Relaxed structures from a DFT study of interstitial S at the 30° Shockley partial in Si (Fd-3m)

They can include metastable forms and reference structures, such as a clean host or a free molecule. Learned potentials proposed many of the starting structures, and made any amorphous part.

The defect in the dipole's cell (SSi576), relaxed in r2SCAN:
577
Lattice="20.5541 -18.8822 0.9265 19.5229 18.8822 -0.7957 0 0 15.3992" pbc="T T T"
Si 11.998 9.031 -0.31
Si 27.568 9.825 -0.27
Si 25.38 6.676 -0.189
Si 25.362 9.024 -0.189
Si 14.241 9.803 -0.188
Si 14.274 12.168 -0.155
Si 16.549 3.53 -0.089
Si 16.501 5.885 -0.149
Si 23.171 5.885 -0.135
Si 18.725 6.666 -0.125
Si 18.71 9.023 -0.132
Si 20.933 9.808 -0.133
Si 20.944 12.164 -0.096
Si 16.514 12.951 -0.095
Si 23.162 12.952 -0.128
Si 23.199 15.308 -0.059
Si 16.576 15.31 -0.015
Si 18.814 16.106 -0.002
Si 12.377 -0.412 0.139
Si 14.548 0.387 0.064
Si 12.421 -2.779 0.264
Si 25.754 -2.73 0.257
Si 28.097 -6.648 0.41
Si 10.29 -6.036 0.434
Si 10.284 -3.727 0.437
Si 30.367 -5.908 0.541
Si 8.05 -6.726 0.555
Si 5.881 -2.771 0.675
Si 30.627 -3.594 0.905
Si 5.952 -0.39 0.853
Si 3.788 0.412 0.948
Si 32.83 -2.79 1.056
Si 39.55 -0.406 1.078
Si 37.355 0.393 1.133
Si 4.064 2.767 1.168
Si 6.332 3.533 1.247
Si 32.858 -0.409 1.338
Si 6.378 5.898 1.322
Si 33.113 3.597 1.435
Si 33.131 5.937 1.476
Si 8.628 6.649 1.522
Si 30.908 2.847 1.631
Si 28.701 6.713 1.595
Si 28.689 9.052 1.624
Si 10.894 9.815 1.607
Si 9.184 -0.624 1.718
Si 10.948 2.694 1.681
Si 13.137 5.878 1.684
Si 26.505 5.894 1.718
Si 24.254 9.803 1.745
Si 24.347 2.747 1.832
Si 13.172 3.515 1.761
Si 26.548 3.539 1.757
Si 19.841 5.88 1.806
Si 15.369 6.663 1.762
Si 22.058 6.666 1.791
Si 15.364 9.023 1.75
Si 22.039 9.018 1.787
Si 17.595 9.807 1.792
Si 17.618 12.165 1.831
Si 24.256 12.151 1.778
Si 19.845 12.954 1.84
Si 28.859 -0.422 1.879
Si 24.469 0.393 1.918
Si 17.677 2.742 1.857
Si 19.893 3.526 1.856
Si 19.899 15.311 1.918
Si 22.121 16.111 1.891
Si 15.593 -0.402 2.037
Si 22.265 -0.4 1.961
Si 11.244 0.367 2.036
Si 17.797 0.389 1.995
Si 17.96 -16.119 2.101
Si 20.187 -15.321 2.084
Si 20.174 -3.537 2.105
Si 15.722 -2.756 2.123
Si 22.389 -2.752 2.108
Si 20.238 -12.964 2.153
Si 15.819 -12.163 2.205
Si 22.468 -12.179 2.17
Si 15.821 -9.814 2.228
Si 22.486 -9.819 2.197
Si 18.036 -9.029 2.192
Si 24.719 -9.041 2.245
Si 18.015 -6.676 2.177
Si 24.709 -6.68 2.219
Si 13.57 -5.908 2.241
Si 20.232 -5.891 2.166
Si 13.525 -3.555 2.19
Si 26.912 -3.539 2.221
Si 11.388 -9.068 2.345
Si 26.942 -5.897 2.307
Si 9.171 -2.884 2.328
Si 30.904 0.583 2.254
Si 29.207 -9.849 2.409
Si 11.376 -6.73 2.369
Si 29.134 -2.731 2.439
Si 31.486 -6.694 2.512
Si 6.944 -5.954 2.499
Si 6.963 -3.616 2.549
Si 33.744 -5.938 2.712
Si 7.257 0.367 2.701
Si 33.925 -3.591 2.912
Si 36.131 -2.778 2.9
Si 2.718 -0.403 2.867
Si 0.527 0.4 2.923
Si 36.313 -0.414 3.072
Si 34.149 0.386 3.161
Si 7.476 2.708 3.155
Si 34.205 2.765 3.315
Si 32.027 6.711 3.419
Si 9.746 3.433 3.538
Si 29.792 3.704 3.518
Si 9.753 5.824 3.482
Si 29.788 6.015 3.528
Si 11.993 6.635 3.589
Si 25.391 6.676 3.65
Si 12.007 9.01 3.556
Si 27.582 9.811 3.576
Si 14.314 2.734 3.726
Si 27.653 2.757 3.679
Si 16.494 5.88 3.702
Si 23.18 5.885 3.71
Si 18.719 6.664 3.724
Si 18.709 9.021 3.718
Si 25.368 9.026 3.655
Si 14.247 9.79 3.676
Si 20.932 9.809 3.716
Si 14.281 12.153 3.72
Si 23.171 12.957 3.719
Si 27.706 0.384 3.773
Si 21.022 2.743 3.787
Si 16.54 3.523 3.762
Si 23.229 3.531 3.754
Si 20.951 12.166 3.753
Si 16.519 12.944 3.77
Si 23.221 15.314 3.788
Si 18.95 -0.397 3.909
Si 25.528 -0.398 3.883
Si 14.433 0.384 3.943
Si 21.152 0.39 3.881
Si 16.622 15.301 3.887
Si 18.839 16.105 3.881
Si 21.275 -16.114 4.003
Si 23.517 -15.32 4.027
Si 16.844 -3.542 4.047
Si 19.05 -2.751 4.018
Si 12.222 -0.43 4.045
Si 16.887 -15.314 4.052
Si 16.919 -12.959 4.113
Si 23.575 -12.961 4.098
Si 19.137 -12.172 4.087
Si 19.146 -9.816 4.114
Si 21.369 -9.033 4.118
Si 21.35 -6.677 4.1
Si 16.901 -5.895 4.102
Si 23.575 -5.897 4.127
Si 23.521 -3.541 4.055
Si 12.413 -2.776 4.12
Si 25.741 -2.745 4.093
Si 25.818 -12.186 4.164
Si 12.508 -9.839 4.24
Si 25.846 -9.819 4.185
Si 14.712 -9.033 4.162
Si 14.692 -6.683 4.153
Si 28.087 -9.041 4.305
Si 28.1 -6.662 4.259
Si 10.246 -5.916 4.291
Si 10.224 -3.555 4.3
Si 8.047 -6.725 4.405
Si 30.343 -5.854 4.376
Si 30.366 -3.468 4.371
Si 5.923 -2.789 4.517
Si 6.132 -0.427 4.641
Si 32.663 -2.742 4.719
Si 30.939 0.602 4.704
Si 3.925 0.394 4.753
Si 32.995 -0.403 5.048
Si 39.509 -0.406 4.978
Si 37.319 0.4 5.049
Si 4.083 2.758 5.008
Si 6.346 3.521 5.081
Si 6.385 5.889 5.164
Si 33.132 3.611 5.255
Si 33.139 5.948 5.322
Si 30.931 2.859 5.353
Si 8.632 6.645 5.368
Si 10.882 9.832 5.445
Si 10.92 2.679 5.547
Si 13.13 5.859 5.543
Si 28.695 6.723 5.487
Si 28.688 9.059 5.495
Si 28.977 -0.36 5.648
Si 13.158 3.494 5.619
Si 26.537 3.549 5.598
Si 26.497 5.902 5.57
Si 15.365 6.649 5.618
Si 22.057 6.668 5.633
Si 15.367 9.009 5.607
Si 22.038 9.019 5.634
Si 17.598 9.798 5.646
Si 24.25 9.808 5.587
Si 24.252 12.153 5.629
Si 17.679 2.743 5.702
Si 24.339 2.748 5.685
Si 19.893 3.529 5.7
Si 19.842 5.882 5.652
Si 17.626 12.156 5.687
Si 19.854 12.95 5.693
Si 22.144 16.11 5.743
Si 15.624 -0.403 5.84
Si 22.241 -0.4 5.834
Si 17.817 0.391 5.811
Si 24.437 0.394 5.8
Si 19.926 15.306 5.78
Si 20.186 -15.316 5.944
Si 17.96 -16.113 5.966
Si 20.237 -12.959 6.007
Si 22.466 -12.172 6.023
Si 22.488 -9.812 6.047
Si 18.038 -9.027 6.043
Si 18.012 -6.675 6.03
Si 20.228 -5.892 6.017
Si 13.53 -3.558 6.038
Si 20.167 -3.538 5.955
Si 15.725 -2.756 5.963
Si 22.38 -2.753 5.955
Si 11.086 0.347 5.987
Si 15.826 -12.157 6.051
Si 15.823 -9.809 6.079
Si 24.722 -9.031 6.096
Si 24.715 -6.668 6.067
Si 13.575 -5.911 6.083
Si 26.95 -5.876 6.146
Si 26.919 -3.508 6.054
Si 11.388 -9.07 6.169
Si 11.379 -6.733 6.17
Si 29.156 -2.681 6.159
Si 29.206 -9.854 6.257
Si 31.459 -6.669 6.339
Si 9.145 -2.873 6.307
Si 6.939 -5.956 6.353
Si 6.946 -3.62 6.428
Si 33.704 -5.905 6.548
Si 33.75 -3.535 6.66
Si 36.014 -2.768 6.712
Si 2.785 -0.402 6.67
Si 0.593 0.401 6.742
Si 7.09 0.396 6.656
Si 9.14 -0.621 6.964
Si 36.161 -0.401 6.952
Si 7.447 2.726 7.026
Si 33.953 0.419 7.057
Si 34.159 2.782 7.168
Si 29.844 3.556 7.349
Si 9.746 5.829 7.336
Si 32.029 6.717 7.267
Si 9.732 3.441 7.396
Si 29.828 5.914 7.368
Si 11.986 6.644 7.436
Si 11.998 9.022 7.395
Si 27.568 9.829 7.425
Si 27.651 2.781 7.518
Si 25.37 6.695 7.488
Si 25.358 9.037 7.499
Si 14.238 9.804 7.513
Si 14.265 12.172 7.547
Si 27.836 0.433 7.572
Si 14.33 2.732 7.575
Si 21.008 2.744 7.635
Si 16.549 3.526 7.612
Si 23.214 3.537 7.598
Si 16.503 5.881 7.554
Si 23.167 5.89 7.558
Si 18.727 6.664 7.576
Si 18.713 9.02 7.572
Si 20.935 9.806 7.569
Si 20.949 12.161 7.608
Si 16.507 12.951 7.606
Si 23.166 12.951 7.574
Si 25.624 -0.387 7.7
Si 21.099 0.39 7.732
Si 16.566 15.31 7.695
Si 23.208 15.306 7.651
Si 18.809 16.106 7.707
Si 21.291 -16.113 7.85
Si 12.377 -0.412 7.839
Si 18.899 -0.399 7.766
Si 14.549 0.386 7.764
Si 16.862 -15.318 7.907
Si 23.531 -15.321 7.869
Si 23.582 -12.961 7.943
Si 19.131 -12.174 7.94
Si 21.352 -6.675 7.948
Si 16.832 -3.54 7.897
Si 23.518 -3.533 7.895
Si 19.036 -2.752 7.865
Si 25.74 -2.738 7.927
Si 16.908 -12.96 7.965
Si 25.824 -12.19 8.008
Si 19.145 -9.817 7.964
Si 25.846 -9.821 8.031
Si 14.708 -9.035 8.013
Si 21.369 -9.032 7.968
Si 14.682 -6.685 8.006
Si 16.891 -5.893 7.954
Si 23.577 -5.891 7.973
Si 12.422 -2.779 7.964
Si 12.494 -9.819 8.091
Si 28.091 -6.657 8.102
Si 10.291 -6.035 8.133
Si 10.285 -3.727 8.136
Si 30.339 -3.438 8.117
Si 28.085 -9.038 8.151
Si 30.326 -5.832 8.211
Si 8.051 -6.723 8.252
Si 5.887 -2.771 8.379
Si 32.604 -2.719 8.572
Si 5.955 -0.39 8.557
Si 3.792 0.412 8.653
Si 39.55 -0.407 8.785
Si 37.356 0.395 8.843
Si 4.065 2.767 8.87
Si 6.333 3.533 8.948
Si 32.825 -0.373 8.991
Si 6.377 5.897 9.022
Si 33.115 3.61 9.131
Si 33.133 5.948 9.175
Si 8.626 6.649 9.222
Si 30.899 2.892 9.318
Si 28.696 6.729 9.289
Si 28.689 9.064 9.321
Si 10.878 9.839 9.287
Si 9.186 -0.625 9.419
Si 10.949 2.694 9.382
Si 26.512 3.606 9.415
Si 13.138 5.876 9.386
Si 26.487 5.942 9.397
Si 15.362 9.025 9.449
Si 24.255 9.803 9.445
Si 24.332 2.759 9.52
Si 13.173 3.513 9.463
Si 19.843 5.88 9.507
Si 15.369 6.664 9.463
Si 22.059 6.666 9.49
Si 22.041 9.018 9.488
Si 17.594 9.807 9.492
Si 17.614 12.167 9.53
Si 24.259 12.15 9.479
Si 19.843 12.953 9.541
Si 22.242 -0.395 9.645
Si 28.817 -0.351 9.572
Si 24.437 0.402 9.589
Si 17.677 2.741 9.558
Si 19.893 3.526 9.556
Si 19.893 15.311 9.621
Si 22.118 16.109 9.595
Si 15.592 -0.402 9.737
Si 11.246 0.367 9.736
Si 17.796 0.389 9.694
Si 17.962 -16.117 9.805
Si 20.188 -15.32 9.787
Si 20.16 -3.537 9.798
Si 15.723 -2.756 9.824
Si 22.369 -2.748 9.79
Si 20.238 -12.962 9.854
Si 15.821 -12.158 9.905
Si 22.468 -12.177 9.87
Si 15.822 -9.809 9.928
Si 22.485 -9.818 9.896
Si 18.037 -9.027 9.892
Si 24.717 -9.038 9.943
Si 18.014 -6.675 9.876
Si 24.704 -6.675 9.916
Si 13.572 -5.906 9.941
Si 20.23 -5.891 9.864
Si 13.526 -3.554 9.89
Si 26.882 -3.521 9.888
Si 29.102 -2.692 9.911
Si 30.881 0.635 9.917
Si 11.39 -9.063 10.045
Si 26.934 -5.885 9.992
Si 9.175 -2.884 10.03
Si 29.202 -9.85 10.105
Si 11.377 -6.726 10.069
Si 31.453 -6.66 10.173
Si 6.947 -5.956 10.2
Si 6.968 -3.617 10.252
Si 33.701 -5.904 10.385
Si 7.26 0.368 10.403
Si 33.731 -3.541 10.497
Si 36.005 -2.777 10.549
Si 2.717 -0.404 10.569
Si 0.525 0.399 10.627
Si 36.275 -0.421 10.76
Si 34.103 0.374 10.858
Si 7.478 2.709 10.855
Si 34.189 2.757 11.011
Si 32.028 6.719 11.119
Si 9.748 3.435 11.239
Si 29.785 3.736 11.209
Si 9.753 5.827 11.181
Si 29.785 6.04 11.225
Si 11.997 9.028 11.24
Si 27.584 0.548 11.35
Si 27.608 2.877 11.33
Si 11.989 6.648 11.282
Si 27.584 9.811 11.279
Si 14.316 2.734 11.428
Si 16.496 5.881 11.402
Si 23.18 5.887 11.411
Si 18.721 6.664 11.425
Si 25.389 6.683 11.354
Si 18.71 9.022 11.417
Si 25.368 9.03 11.359
Si 14.236 9.81 11.362
Si 20.933 9.808 11.417
Si 14.26 12.179 11.392
Si 23.172 12.953 11.42
Si 21.021 2.744 11.488
Si 16.542 3.523 11.463
Si 23.227 3.534 11.453
Si 20.95 12.165 11.452
Si 16.501 12.953 11.457
Si 16.548 15.312 11.545
Si 23.221 15.311 11.488
Si 18.949 -0.397 11.61
Si 25.475 -0.376 11.557
Si 14.436 0.384 11.646
Si 21.15 0.391 11.58
Si 18.789 16.106 11.559
Si 21.274 -16.115 11.705
Si 23.516 -15.32 11.728
Si 16.846 -3.541 11.749
Si 23.49 -3.535 11.734
Si 19.053 -2.75 11.72
Si 12.224 -0.43 11.746
Si 16.875 -15.319 11.751
Si 16.914 -12.962 11.813
Si 23.574 -12.961 11.799
Si 19.134 -12.174 11.787
Si 19.144 -9.817 11.814
Si 21.368 -9.033 11.818
Si 21.349 -6.676 11.799
Si 16.903 -5.893 11.803
Si 23.574 -5.892 11.824
Si 30.315 -3.46 11.844
Si 12.416 -2.775 11.822
Si 25.696 -2.73 11.754
Si 25.816 -12.186 11.864
Si 12.511 -9.833 11.941
Si 25.841 -9.819 11.883
Si 14.715 -9.029 11.863
Si 14.693 -6.681 11.854
Si 28.083 -6.661 11.944
Si 28.081 -9.04 12.001
Si 10.247 -5.915 11.992
Si 30.314 -5.839 12.046
Si 10.227 -3.555 12.002
Si 8.049 -6.725 12.107
Si 5.923 -2.79 12.217
Si 6.133 -0.428 12.341
Si 32.579 -2.742 12.417
Si 30.895 0.629 12.354
Si 3.925 0.394 12.452
Si 32.926 -0.411 12.744
Si 39.489 -0.407 12.671
Si 37.293 0.391 12.739
Si 4.083 2.759 12.708
Si 6.346 3.523 12.78
Si 6.386 5.892 12.862
Si 30.917 2.869 13.041
Si 33.124 3.606 12.953
Si 33.137 5.944 13.022
Si 8.632 6.65 13.066
Si 10.878 9.847 13.133
Si 28.809 -0.182 13.156
Si 10.921 2.681 13.246
Si 13.128 5.868 13.237
Si 28.697 6.721 13.196
Si 28.689 9.058 13.2
Si 13.157 3.5 13.316
Si 26.533 3.559 13.311
Si 26.495 5.909 13.279
Si 15.362 6.658 13.312
Si 22.061 6.665 13.338
Si 15.36 9.02 13.295
Si 22.039 9.018 13.335
Si 17.593 9.804 13.34
Si 24.253 9.801 13.296
Si 24.252 12.148 13.332
Si 28.899 -2.488 13.369
Si 17.682 2.743 13.404
Si 24.337 2.753 13.387
Si 19.897 3.527 13.404
Si 19.844 5.882 13.354
Si 17.617 12.163 13.374
Si 19.847 12.952 13.385
Si 22.129 16.11 13.431
Si 15.629 -0.403 13.542
Si 22.237 -0.399 13.536
Si 17.823 0.391 13.516
Si 24.43 0.4 13.503
Si 19.903 15.31 13.457
Si 20.177 -15.32 13.643
Si 17.948 -16.121 13.662
Si 20.233 -12.962 13.707
Si 22.464 -12.172 13.723
Si 22.486 -9.812 13.747
Si 18.038 -9.027 13.744
Si 18.013 -6.675 13.731
Si 20.23 -5.891 13.718
Si 13.533 -3.558 13.74
Si 20.173 -3.537 13.659
Si 26.82 -3.507 13.726
Si 15.729 -2.756 13.666
Si 22.388 -2.751 13.66
Si 11.087 0.349 13.686
Si 15.823 -12.159 13.75
Si 15.822 -9.81 13.779
Si 24.721 -9.03 13.795
Si 24.716 -6.665 13.768
Si 13.576 -5.91 13.784
Si 26.955 -5.873 13.842
Si 11.389 -9.07 13.871
Si 11.38 -6.733 13.871
Si 29.204 -9.848 13.953
Si 31.462 -6.65 14.012
Si 9.145 -2.873 14.007
Si 6.939 -5.958 14.055
Si 6.946 -3.621 14.128
Si 33.71 -5.904 14.244
Si 33.722 -3.543 14.364
Si 35.989 -2.773 14.406
Si 2.779 -0.402 14.364
Si 0.585 0.399 14.432
Si 7.091 0.397 14.355
Si 36.138 -0.406 14.646
Si 9.14 -0.621 14.662
Si 7.448 2.727 14.724
S 30.399 -2.069 14.832
Si 33.917 0.393 14.76
Si 34.143 2.761 14.868
Si 9.746 5.832 15.034
Si 32.028 6.71 14.968
Si 9.732 3.444 15.094
Si 29.848 3.532 15.06
Si 29.829 5.896 15.074
Si 11.985 6.65 15.132
Si 27.656 2.752 15.223
Si 27.837 0.4 15.269
Si 14.329 2.735 15.273
Si 21.015 2.741 15.341
Si 23.222 3.533 15.309
Si 25.621 -0.383 15.405
Si 21.112 0.387 15.445
Si 21.288 -16.114 15.546
Si 18.909 -0.399 15.472
Si 16.849 -15.329 15.604
Si 23.529 -15.321 15.566
Si 23.582 -12.961 15.641
Si 19.126 -12.179 15.639
Si 21.355 -6.675 15.649
Si 16.838 -3.54 15.6
Si 23.531 -3.533 15.607
Si 19.045 -2.752 15.571
Si 16.903 -12.969 15.664
Si 25.825 -12.189 15.707
Si 19.144 -9.82 15.664
Si 25.849 -9.819 15.731
Si 14.706 -9.037 15.714
Si 21.368 -9.033 15.669
Si 14.682 -6.687 15.707
Si 16.892 -5.894 15.654
Si 23.582 -5.891 15.677
Si 12.493 -9.825 15.792
Si 28.09 -9.034 15.851
